Relaxed crystal structures

HfSbPS6 (P6322), relaxed in r2SCAN+rVV10:
{"group": "P6_322", "cell": {"a": 6.206, "c": 12.771}, "sites": [["Hf", "2c", "1/3", "2/3", 0.25], ["Sb", "2b", 0, 0, 0.25], ["P", "2d", "1/3", "2/3", 0.75], ["S", "12i", 0.0232, 0.3676, 0.6408]]}

HfSbPS6 (P-1), relaxed in r2SCAN+rVV10:
{"group": "P-1", "cell": {"a": 9.067, "b": 7.82, "c": 6.28, "alpha": 87.76, "beta": 79.93, "gamma": 78.31}, "sites": [["Hf", "2i", 0.1638, 0.0816, 0.0696], ["Sb", "2i", 0.175, 0.5785, 0.0549], ["P", "2i", 0.4323, 0.779, 0.188], ["S", "2i", 0.9947, 0.8698, 0.2286], ["S", "2i", 1.0332, 0.3532, 0.2613], ["S", "2i", 0.3693, 0.8188, 0.8869], ["S", "2i", 0.334, 0.2706, 0.8133], ["S", "2i", 0.3327, 0.0003, 0.3582], ["S", "2i", 0.3595, 0.5636, 0.3292]]}

SbPS4 (P21), relaxed in r2SCAN+rVV10:
{"group": "P2_1", "cell": {"a": 6.329, "b": 6.669, "c": 7.016, "beta": 87.12}, "sites": [["Sb", "2a", 0.2113, 0.014, 0.0765], ["P", "2a", 0.7128, 0.1141, 0.2156], ["S", "2a", 0.4413, 1.0856, 0.3783], ["S", "2a", 0.9026, 0.3471, 0.2725], ["S", "2a", 0.8896, 0.8586, 0.2546], ["S", "2a", 0.6455, 0.1461, -0.074]]}

HfSbPS6 (P21), relaxed in r2SCAN+rVV10:
{"group": "P2_1", "cell": {"a": 6.289, "b": 7.152, "c": 40.076, "beta": 89.16}, "sites": [["Hf", "2a", -0.0087, 0.3375, 0.0738], ["Hf", "2a", -0.0087, 0.838, 0.0736], ["Hf", "2a", 0.4912, 0.5876, 0.0734], ["Hf", "2a", 0.491, 0.0878, 0.0737], ["S", "2a", 0.3201, 0.3375, 0.1099], ["S", "2a", 0.3198, 0.8378, 0.1096], ["S", "2a", 0.8204, 0.5879, 0.1098], ["S", "2a", 0.8198, 0.0876, 0.1101], ["S", "2a", 0.6627, 0.3374, 0.0375], ["S", "2a", 0.6625, 0.838, 0.0374], ["S", "2a", 0.1619, 0.5873, 0.0375], ["S", "2a", 0.1619, 0.088, 0.0375], ["Sb", "2a", 0.1527, 0.033, 0.2538], ["Sb", "2a", 0.7283, 0.5281, 0.2326], ["P", "2a", 0.6633, 0.1469, 0.28], ["P", "2a", 0.2231, 0.6555, 0.2056], ["S", "2a", 0.393, 0.1134, 0.3072], ["S", "2a", 0.5012, 0.6129, 0.1801], ["S", "2a", 0.8584, 0.3562, 0.2928], ["S", "2a", 1.0501, 0.8771, 0.1919], ["S", "2a", 0.833, 0.9, 0.2841], ["S", "2a", 0.0462, 0.4134, 0.1988], ["S", "2a", 0.5931, 0.1928, 0.2292], ["S", "2a", 0.2868, 0.6931, 0.2566], ["Sb", "2a", 0.1937, 0.0405, 0.4254], ["Sb", "2a", 0.7685, 0.5403, 0.4031], ["P", "2a", 0.7017, 0.1604, 0.451], ["P", "2a", 0.2605, 0.6605, 0.3775], ["S", "2a", 0.4318, 0.126, 0.4784], ["S", "2a", 0.5302, 0.6258, 0.35], ["S", "2a", 0.8933, 0.3737, 0.4633], ["S", "2a", 0.0678, 0.8733, 0.3653], ["S", "2a", 0.8725, 0.9148, 0.4564], ["S", "2a", 0.0901, 0.4148, 0.3721], ["S", "2a", 0.631, 0.2024, 0.4002], ["S", "2a", 0.3318, 0.7029, 0.4283]]}

SbPS4 (P-1), relaxed in r2SCAN+rVV10:
{"group": "P-1", "cell": {"a": 7.251, "b": 6.684, "c": 6.094, "alpha": 88.05, "beta": 96.02, "gamma": 101.05}, "sites": [["Sb", "2i", 0.8447, 0.2478, 0.0187], ["P", "2i", 0.6886, 0.7952, 0.1969], ["S", "2i", 0.7101, 0.0712, 0.3507], ["S", "2i", 0.7518, 0.8855, 0.8766], ["S", "2i", 0.8637, 0.622, 0.3417], ["S", "2i", 0.4229, 0.6233, 0.216]]}

HfSbPS6 (P21/c), relaxed in r2SCAN+rVV10:
{"group": "P2_1/c", "cell": {"a": 6.299, "b": 8.902, "c": 17.76, "beta": 115.5}, "sites": [["Hf", "4e", -0.0669, 0.7339, 0.1154], ["Sb", "4e", 0.8141, 0.8696, 0.9127], ["P", "4e", -0.1037, 0.4696, 0.2306], ["S", "4e", 0.2919, 0.7957, 0.2566], ["S", "4e", 0.6912, 0.655, 0.1938], ["S", "4e", 0.1713, 0.4926, 0.3494], ["S", "4e", 1.0368, 0.4542, 0.1444], ["S", "4e", 0.1838, 0.8451, 0.0441], ["S", "4e", 0.6034, 0.7345, -0.0219]]}

HfSbPS6 (P-1), relaxed in r2SCAN+rVV10:
{"group": "P-1", "cell": {"a": 8.926, "b": 7.825, "c": 6.41, "alpha": 92.11, "beta": 80.28, "gamma": 78.89}, "sites": [["Sb", "2i", 0.1783, 0.0711, 0.0773], ["Hf", "2i", 0.1584, 0.5904, 0.0525], ["P", "2i", 0.4332, 0.7419, 0.204], ["S", "2i", -0.0053, 0.8754, 0.2304], ["S", "2i", 1.0018, 0.3905, 0.238], ["S", "2i", 0.3695, 0.7674, 0.9009], ["S", "2i", 0.3305, 0.322, 0.8068], ["S", "2i", 0.3554, 0.9715, 0.3746], ["S", "2i", 0.3322, 0.548, 0.3305]]}

HfSbPS6 (P21), relaxed in r2SCAN+rVV10:
{"group": "P2_1", "cell": {"a": 6.25, "b": 10.936, "c": 21.618, "beta": 104.99}, "sites": [["Hf", "2a", 0.2526, 0.21, 0.5035], ["Hf", "2a", 0.2477, 0.5421, 0.4962], ["Hf", "2a", 0.2523, 0.8751, 0.5017], ["S", "2a", 0.5202, 0.2067, 0.4326], ["S", "2a", 0.5222, 0.5416, 0.4283], ["S", "2a", 0.5211, 0.8797, 0.431], ["S", "2a", 0.0245, 0.0437, 0.4341], ["S", "2a", 0.0227, 0.3725, 0.4304], ["S", "2a", 0.0243, 0.7111, 0.4301], ["Sb", "2a", 0.9648, 0.7703, 0.9127], ["P", "2a", 0.9362, 0.5333, 0.0013], ["S", "2a", 0.1489, 0.5645, 0.9451], ["S", "2a", 0.6941, 0.6587, -0.0181], ["S", "2a", 0.1072, 0.5385, 0.0963], ["S", "2a", 0.8091, 0.3569, 0.9843], ["Sb", "2a", 0.7289, 0.6012, 0.1352], ["P", "2a", 0.6959, 0.8514, 0.2102], ["S", "2a", 0.9017, 0.8076, 0.1526], ["S", "2a", 0.4883, 0.7096, 0.2063], ["S", "2a", 0.8917, 0.8931, 0.2987], ["S", "2a", 0.5162, 0.0116, 0.1804], ["Sb", "2a", 0.6729, 0.0981, 0.2892], ["P", "2a", 0.784, 0.3441, 0.2234], ["S", "2a", 0.5151, 0.3348, 0.2578], ["S", "2a", -0.0015, 0.2048, 0.2667], ["S", "2a", 0.672, 0.316, 0.1266], ["S", "2a", -0.0396, 0.5042, 0.2397]]}

HfSbPS6 (P-1), relaxed in r2SCAN+rVV10:
{"group": "P-1", "cell": {"a": 9.999, "b": 6.369, "c": 6.897, "alpha": 88.88, "beta": 103.17, "gamma": 94.51}, "sites": [["Hf", "2i", 0.0662, 0.7511, 0.9664], ["Sb", "2i", 0.2676, 0.2781, 0.8504], ["P", "2i", 0.3301, 0.7922, 0.7393], ["S", "2i", 0.1556, 0.4387, 0.1678], ["S", "2i", 0.0177, 0.0893, 0.7607], ["S", "2i", 0.3291, 0.8903, 0.0294], ["S", "2i", 0.1418, 0.6108, 0.6521], ["S", "2i", 0.3327, 0.0567, 0.5702], ["S", "2i", 0.4759, 0.6006, 0.736]]}

HfSbPS6 (P-1), relaxed in r2SCAN+rVV10:
{"group": "P-1", "cell": {"a": 11.304, "b": 6.352, "c": 6.884, "alpha": 99.31, "beta": 78.22, "gamma": 78.9}, "sites": [["Hf", "2i", 0.0517, 0.7339, 0.0537], ["Sb", "2i", 0.2162, 0.2046, 0.2157], ["P", "2i", 0.3088, 0.6731, 0.2374], ["S", "2i", 0.9627, 0.4851, 0.2595], ["S", "2i", 0.1565, 0.0116, 0.8938], ["S", "2i", 0.1297, 0.8691, 0.3765], ["S", "2i", 0.2815, 0.4865, 0.9754], ["S", "2i", 0.4134, 0.891, 0.1654], ["S", "2i", 0.3703, 0.4687, 0.4002]]}

HfSbPS6 (P21/c), relaxed in r2SCAN+rVV10:
{"group": "P2_1/c", "cell": {"a": 6.371, "b": 6.868, "c": 20.017, "beta": 94.85}, "sites": [["Hf", "4e", 0.7499, 0.9436, 0.0324], ["Sb", "4e", 0.2727, 0.7611, 0.1286], ["P", "4e", 0.7888, 0.6303, 0.1617], ["S", "4e", 0.4428, 0.1171, 0.076], ["S", "4e", 0.085, 0.7533, 0.008], ["S", "4e", 0.8952, 0.9218, 0.1593], ["S", "4e", 0.6058, 0.6044, 0.0696], ["S", "4e", 0.0503, 0.4598, 0.1613], ["S", "4e", 0.6027, 0.5816, 0.2335]]}

HfSbPS6 (P-1), relaxed in r2SCAN+rVV10:
{"group": "P-1", "cell": {"a": 11.27, "b": 6.383, "c": 6.789, "alpha": 63.78, "beta": 96.99, "gamma": 98.37}, "sites": [["Hf", "2i", 0.0636, 0.7709, 0.9717], ["Sb", "2i", 0.2654, 0.3665, 0.8788], ["P", "2i", 0.3375, 0.9378, 0.7757], ["S", "2i", 0.1119, 0.359, 0.2047], ["S", "2i", 0.0545, 0.2174, 0.7466], ["S", "2i", 0.2882, 0.8824, 0.0849], ["S", "2i", 0.184, 0.8025, 0.643], ["S", "2i", 0.3726, 0.292, 0.6015], ["S", "2i", 0.466, 0.7487, 0.7932]]}

HfSbPS6 (P-1), relaxed in r2SCAN+rVV10:
{"group": "P-1", "cell": {"a": 6.287, "b": 7.149, "c": 40.299, "alpha": 88.69, "beta": 88.48, "gamma": 90.09}, "sites": [["Hf", "2i", 0.9858, -0.0099, 0.0735], ["Hf", "2i", 0.9857, 0.4907, 0.0733], ["Hf", "2i", 0.4857, 0.2404, 0.0731], ["Hf", "2i", 0.4855, 0.7405, 0.0734], ["S", "2i", 0.3118, -0.0145, 0.1093], ["S", "2i", 0.3115, 0.4858, 0.109], ["S", "2i", 0.8121, 0.2359, 0.1093], ["S", "2i", 0.8115, 0.7355, 0.1096], ["S", "2i", 0.6599, -0.0052, 0.0373], ["S", "2i", 0.6597, 0.4954, 0.0372], ["S", "2i", 0.1591, 0.2448, 0.0373], ["S", "2i", 0.1591, 0.7454, 0.0373], ["Sb", "2i", 0.1351, 0.6652, 0.2525], ["Sb", "2i", 0.7123, 0.1609, 0.2314], ["P", "2i", 0.6441, 0.7748, 0.2787], ["P", "2i", 0.2093, 0.293, 0.2046], ["S", "2i", 0.3694, 0.7442, 0.3054], ["S", "2i", 0.4884, 0.2531, 0.1792], ["S", "2i", 0.8366, -0.0159, 0.2912], ["S", "2i", 0.0361, 0.5155, 0.191], ["S", "2i", 0.8151, 0.5283, 0.2837], ["S", "2i", 0.033, 0.0511, 0.198], ["S", "2i", 0.5796, 0.8239, 0.228], ["S", "2i", 0.2696, 0.3253, 0.2554], ["Sb", "2i", 0.7648, 0.3805, 0.4031], ["Sb", "2i", 0.1884, 0.8784, 0.4249], ["P", "2i", 0.2584, 0.2638, 0.3775], ["P", "2i", 0.6943, 0.7537, 0.4505], ["S", "2i", 0.5318, 0.2951, 0.3504], ["S", "2i", 0.421, 0.7788, 0.4775], ["S", "2i", 0.0681, 0.0516, 0.3654], ["S", "2i", 0.8838, 0.5385, 0.4626], ["S", "2i", 0.0869, 0.5098, 0.3715], ["S", "2i", 0.8663, 0.9983, 0.4565], ["S", "2i", 0.3239, 0.2176, 0.4282], ["S", "2i", 0.6289, 0.7201, 0.3998]]}

HfSbPS6 (P21/c), relaxed in r2SCAN+rVV10:
{"group": "P2_1/c", "cell": {"a": 8.23, "b": 9.026, "c": 13.291, "beta": 107.48}, "sites": [["Hf", "4e", 0.1631, 0.1841, 0.046], ["Sb", "4e", 0.444, 0.0561, 0.6541], ["P", "4e", 0.2043, 0.6581, 0.6367], ["S", "4e", 0.0027, 0.0251, 0.8706], ["S", "4e", 0.1165, 0.6745, 0.032], ["S", "4e", 0.231, 0.1888, 0.7123], ["S", "4e", 0.3107, 0.7433, 0.7848], ["S", "4e", 0.3579, 0.1759, 0.4796], ["S", "4e", 0.3767, 0.53, 0.5928]]}
